Relaxed point defects in Cu2ZnSiSe4 (Pmn21)

Each is one defect in a periodic cell, named by the atoms that it adds and removes. Nearby atoms may have rearranged, and its site needn't be the most stable one. Unless it was free, the lattice is the bulk crystal's, which may come from another functional.

Ni in place of one Cu atom (Cu15NiSe32Si8Zn8, charge +1, atomic moments summing to 1.8 μB), loosely relaxed in r2SCAN:
64
Lattice="7.7379 6.7715 -6.4518 7.7379 -6.7715 -6.4518 -7.7379 6.7715 -6.4518" pbc="T T T"
Se 7.732 4.622 -17.097
Se 5.711 7.882 -16.962
Cu 5.78 5.611 -16.123
Se 3.835 2.122 -13.875
Se 11.619 2.155 -13.877
Se 3.858 8.94 -13.88
Se 7.726 2.374 -13.716
Se 1.869 5.661 -13.731
Se 5.866 5.655 -13.734
Si 7.728 4.536 -12.956
Ni 1.91 1.148 -12.858
Cu 5.806 1.182 -12.901
Cu 9.655 1.18 -12.909
Cu 13.582 1.18 -12.915
Zn 3.868 4.404 -12.941
Cu 1.916 7.94 -12.899
Cu 5.804 7.936 -12.908
Se 7.73 4.619 -10.657
Se 7.741 -2.155 -10.646
Se 0.012 4.622 -10.634
Se 3.866 -2.369 -10.496
Se 11.605 -2.38 -10.473
Se 2.016 1.145 -10.46
Se 5.731 1.1 -10.503
Se 9.748 1.109 -10.512
Se 3.873 4.401 -10.477
Se -2.011 7.877 -10.498
Se 2.016 7.88 -10.505
Se 5.715 7.882 -10.513
Cu 1.95 -1.165 -9.675
Cu 5.787 -1.174 -9.674
Cu 9.692 -1.162 -9.671
Si 11.595 2.245 -9.733
Si 3.912 2.259 -9.703
Zn -0.048 2.381 -9.704
Zn 7.743 2.367 -9.737
Cu -1.946 5.6 -9.673
Cu 1.965 5.609 -9.659
Cu 5.788 5.613 -9.673
Si 3.867 9.015 -9.737
Zn 0.006 9.133 -9.739
Se 3.887 2.138 -7.408
Se 7.771 -4.42 -7.276
Se 1.848 -1.11 -7.284
Se 5.905 -1.139 -7.282
Se 7.752 2.399 -7.265
Se -5.904 5.682 -7.323
Se -1.845 5.667 -7.284
Se 1.855 5.662 -7.272
Se 5.855 5.664 -7.283
Se -0.007 2.371 -7.249
Zn 3.862 -2.363 -6.505
Si 7.767 -2.232 -6.477
Cu 1.918 1.17 -6.463
Zn -3.856 4.421 -6.516
Zn 3.85 4.396 -6.493
Si 0.002 4.531 -6.496
Si 7.7 4.547 -6.491
Cu 5.849 1.148 -6.444
Se 2.005 1.097 -4.076
Se 3.876 -2.374 -4.04
Si 3.854 2.225 -3.312
Zn -0.001 2.353 -3.319
Cu 1.955 -1.174 -3.25

Ni in place of one Cu atom (Cu15NiSe32Si8Zn8, charge +3, atomic moments summing to 1.8 μB), loosely relaxed in r2SCAN:
64
Lattice="7.7379 6.7715 -6.4518 7.7379 -6.7715 -6.4518 -7.7379 6.7715 -6.4518" pbc="T T T"
Se 7.728 4.629 -17.094
Se 5.716 7.883 -16.957
Cu 5.771 5.606 -16.134
Se 3.828 2.108 -13.862
Se 11.621 2.147 -13.866
Se 3.863 8.941 -13.871
Se 7.726 2.37 -13.706
Se 1.871 5.664 -13.73
Se 5.859 5.655 -13.731
Si 7.726 4.532 -12.963
Ni 1.895 1.144 -12.853
Cu 5.806 1.183 -12.907
Cu 9.653 1.18 -12.914
Cu 13.585 1.177 -12.916
Zn 3.863 4.399 -12.945
Cu 1.922 7.945 -12.904
Cu 5.805 7.941 -12.912
Se 7.729 4.624 -10.653
Se 7.737 -2.139 -10.635
Se 0.007 4.632 -10.63
Se 3.865 -2.369 -10.492
Se 11.602 -2.385 -10.462
Se 5.742 1.1 -10.503
Se 9.744 1.109 -10.512
Se 3.867 4.403 -10.476
Se -2.006 7.881 -10.501
Se 2.013 7.885 -10.501
Se 5.716 7.882 -10.51
Se 2.021 1.147 -10.44
Cu 1.947 -1.174 -9.683
Cu 5.775 -1.176 -9.68
Cu 9.694 -1.166 -9.683
Si 11.595 2.236 -9.734
Si 3.922 2.251 -9.702
Zn -0.048 2.38 -9.709
Zn 7.746 2.365 -9.74
Cu -1.957 5.601 -9.684
Cu 1.963 5.609 -9.67
Cu 5.779 5.607 -9.686
Si 3.866 9.011 -9.723
Zn 0.006 9.136 -9.726
Se 3.882 2.138 -7.397
Se 7.768 -4.424 -7.281
Se 1.847 -1.109 -7.283
Se 5.91 -1.134 -7.276
Se 7.761 2.391 -7.259
Se -5.891 5.68 -7.325
Se -1.839 5.669 -7.282
Se 1.862 5.662 -7.268
Se 5.853 5.664 -7.281
Se -0.009 2.368 -7.248
Zn 3.865 -2.363 -6.518
Si 7.771 -2.236 -6.483
Cu 1.911 1.175 -6.471
Cu 5.851 1.161 -6.456
Zn -3.845 4.431 -6.518
Zn 3.854 4.403 -6.492
Si 0.007 4.539 -6.498
Si 7.706 4.557 -6.502
Se 2.002 1.099 -4.075
Se 3.875 -2.375 -4.044
Cu 1.959 -1.177 -3.267
Si 3.855 2.214 -3.297
Zn -0.004 2.358 -3.319

Ni in place of one Cu atom (Cu15NiSe32Si8Zn8, atomic moments summing to 1 μB), relaxed in r2SCAN:
64
Lattice="7.7379 6.7715 -6.4518 7.7379 -6.7715 -6.4518 -7.7379 6.7715 -6.4518" pbc="T T T"
Se 7.739 4.618 -17.102
Se 5.721 7.885 -16.972
Cu 5.784 5.612 -16.131
Se 3.829 2.174 -13.881
Se 11.627 2.151 -13.881
Se 3.876 8.94 -13.885
Se 7.722 2.374 -13.716
Se 1.862 5.678 -13.738
Se 5.886 5.667 -13.74
Zn 3.87 4.42 -12.957
Si 7.734 4.532 -12.96
Ni 1.955 1.155 -12.885
Cu 5.781 1.186 -12.909
Cu 9.657 1.186 -12.913
Cu 13.605 1.186 -12.923
Cu 5.825 7.941 -12.902
Cu 1.926 7.954 -12.9
Se 7.74 -2.152 -10.653
Se 7.733 4.618 -10.659
Se 0.008 4.623 -10.646
Se 3.867 -2.374 -10.499
Se 11.607 -2.375 -10.492
Se 2.005 1.115 -10.505
Se 5.723 1.112 -10.512
Se 9.754 1.117 -10.518
Se 3.872 4.403 -10.491
Se -2.009 7.882 -10.512
Se 2.021 7.888 -10.509
Se 5.731 7.889 -10.51
Cu 1.955 -1.163 -9.67
Cu 5.784 -1.164 -9.681
Cu 9.694 -1.157 -9.677
Si 3.871 2.248 -9.731
Si 11.608 2.243 -9.736
Zn -0.011 2.368 -9.732
Zn 7.736 2.366 -9.735
Cu -1.948 5.608 -9.675
Cu 1.96 5.613 -9.669
Cu 5.786 5.612 -9.671
Si 3.876 9.017 -9.734
Zn 0.002 9.138 -9.736
Se 3.878 2.153 -7.428
Se 7.812 -4.415 -7.254
Se 1.856 -1.116 -7.282
Se 5.898 -1.139 -7.289
Se 0.003 2.382 -7.266
Se 7.739 2.373 -7.267
Se -5.911 5.679 -7.3
Se -1.851 5.671 -7.285
Se 1.855 5.668 -7.28
Se 5.88 5.665 -7.282
Zn 3.867 -2.369 -6.506
Si 7.766 -2.238 -6.494
Cu 5.826 1.141 -6.457
Cu 1.922 1.17 -6.46
Zn -3.88 4.425 -6.523
Zn 3.868 4.408 -6.509
Si 0.002 4.537 -6.506
Si 7.729 4.527 -6.501
Se 2.017 1.106 -4.073
Se 3.873 -2.373 -4.04
Si 3.868 2.238 -3.292
Zn 0.017 2.364 -3.283
Cu 1.951 -1.173 -3.233

Ni in place of one Cu atom (Cu39NiSe80Si20Zn20, charge -1), relaxed in r2SCAN:
160
Lattice="-15.4757 0 0 -7.7379 -6.7715 12.9036 -7.7379 13.543 6.4518" pbc="T T T"
Se -15.474 4.593 2.245
Se -13.463 1.081 2.313
Se -7.735 4.612 2.253
Se -9.75 1.111 2.401
Se -5.722 1.108 2.402
Se -2.005 1.11 2.4
Se -11.605 4.394 2.415
Se -3.871 4.403 2.418
Cu -17.424 -1.165 3.235
Cu -9.694 -1.16 3.235
Cu -5.79 -1.168 3.241
Cu -13.524 -1.142 3.238
Si -11.637 2.22 3.167
Si -3.858 2.238 3.172
Zn -15.414 2.331 3.152
Zn -7.746 2.356 3.175
Cu -17.415 5.587 3.227
Cu -13.527 5.581 3.23
Cu -9.693 5.591 3.235
Cu -5.787 5.603 3.24
Se -19.342 2.154 5.482
Se -11.604 2.154 5.489
Se -19.346 8.939 5.484
Se -11.609 8.929 5.482
Se -17.33 -1.108 5.627
Se -13.619 -1.101 5.628
Se -9.593 -1.107 5.628
Se -5.882 -1.11 5.63
Se -15.475 2.365 5.64
Se -7.738 2.365 5.648
Se -17.329 5.665 5.622
Se -13.62 5.661 5.624
Se -9.593 5.664 5.627
Se -5.88 5.663 5.631
Se -15.478 9.137 5.647
Se -7.742 9.138 5.648
Zn -19.341 -2.36 6.419
Zn -11.608 -2.357 6.4
Si -15.471 -2.24 6.403
Si -7.738 -2.243 6.413
Zn -19.338 4.408 6.397
Zn -11.606 4.401 6.397
Si -15.474 4.523 6.397
Si -7.737 4.528 6.401
Zn -19.4 11.213 6.391
Zn -11.593 11.189 6.398
Si -15.486 11.304 6.4
Si -7.704 11.324 6.389
Cu -17.388 1.168 6.468
Cu -13.557 1.176 6.469
Cu -9.657 1.167 6.469
Cu -5.819 1.169 6.468
Cu -21.299 7.945 6.462
Cu -17.398 7.941 6.463
Cu -13.56 7.938 6.465
Cu -9.655 7.939 6.466
Se -15.476 -2.161 8.709
Se -7.741 -2.169 8.714
Se -15.476 4.614 8.706
Se -7.736 4.611 8.708
Se -23.21 11.395 8.704
Se -15.479 11.387 8.707
Se -19.347 -2.366 8.875
Se -11.611 -2.368 8.87
Se -21.199 1.101 8.857
Se -17.486 1.105 8.859
Se -13.461 1.106 8.86
Se -9.748 1.106 8.859
Se -19.347 4.405 8.871
Se -11.609 4.408 8.873
Se -21.199 7.881 8.853
Se -17.486 7.879 8.854
Se -13.463 7.879 8.855
Se -9.748 7.88 8.856
Se -19.35 11.18 8.873
Se -11.608 11.176 8.873
Si -11.602 -4.532 9.628
Zn -15.48 -4.416 9.636
Si -19.344 2.24 9.629
Si -11.604 2.244 9.63
Zn -15.474 2.364 9.635
Zn -7.734 2.358 9.635
Si -19.343 9.021 9.625
Si -11.604 9.014 9.631
Zn -15.475 9.14 9.635
Zn -23.21 9.155 9.623
Si -19.339 -4.532 9.668
Zn -7.722 -4.416 9.691
Cu -21.268 -1.177 9.701
Cu -17.429 -1.175 9.695
Cu -13.528 -1.172 9.695
Cu -9.691 -1.174 9.692
Cu -21.264 5.607 9.693
Cu -17.426 5.602 9.691
Cu -13.529 5.604 9.696
Cu -9.688 5.602 9.691
Se -11.599 -4.616 11.932
Se -19.349 2.155 11.935
Se -11.612 2.165 11.936
Se -19.344 8.931 11.933
Se -11.606 8.93 11.936
Se -19.42 -4.668 11.973
Se -23.136 -4.465 12.136
Se -15.489 -4.408 12.103
Se -21.365 -1.12 12.085
Se -17.345 -1.122 12.084
Se -13.62 -1.111 12.083
Se -9.608 -1.102 12.078
Se -23.216 2.362 12.102
Se -15.482 2.365 12.103
Se -25.069 5.664 12.081
Se -21.358 5.664 12.083
Se -17.332 5.666 12.082
Se -13.622 5.667 12.084
Se -23.213 9.14 12.093
Se -15.475 9.138 12.1
Zn -19.375 -2.416 12.85
Zn -11.601 -2.359 12.847
Si -23.221 -2.287 12.836
Si -15.483 -2.241 12.849
Ni -21.296 -5.619 12.938
Cu -17.429 -5.599 12.908
Cu -13.559 -5.595 12.913
Cu -9.625 -5.588 12.91
Cu -21.3 1.154 12.917
Cu -17.397 1.154 12.916
Cu -13.562 1.168 12.918
Cu -9.662 1.167 12.917
Zn -19.342 4.408 12.855
Zn -11.609 4.415 12.866
Si -23.214 4.526 12.856
Si -15.475 4.53 12.863
Cu -25.128 7.941 12.92
Cu -21.297 7.944 12.919
Cu -17.393 7.943 12.924
Cu -13.557 7.946 12.93
Se -23.214 4.607 15.161
Se -15.467 4.618 15.168
Se -25.225 1.102 15.307
Se -21.198 1.096 15.308
Se -17.487 1.103 15.308
Se -13.462 1.107 15.306
Se -27.091 4.407 15.333
Se -19.344 4.403 15.325
Se -25.218 7.877 15.304
Se -21.201 7.879 15.308
Se -17.482 7.883 15.311
Se -13.455 7.882 15.31
Si -27.08 2.241 16.083
Si -19.344 2.237 16.079
Zn -23.209 2.353 16.083
Zn -15.475 2.366 16.093
Cu -25.165 5.603 16.144
Cu -21.265 5.602 16.145
Cu -17.424 5.605 16.148
Cu -13.527 5.615 16.184
Se -25.078 5.664 18.534
Se -21.36 5.663 18.535
Se -17.33 5.668 18.536
Se -29.09 5.764 18.563
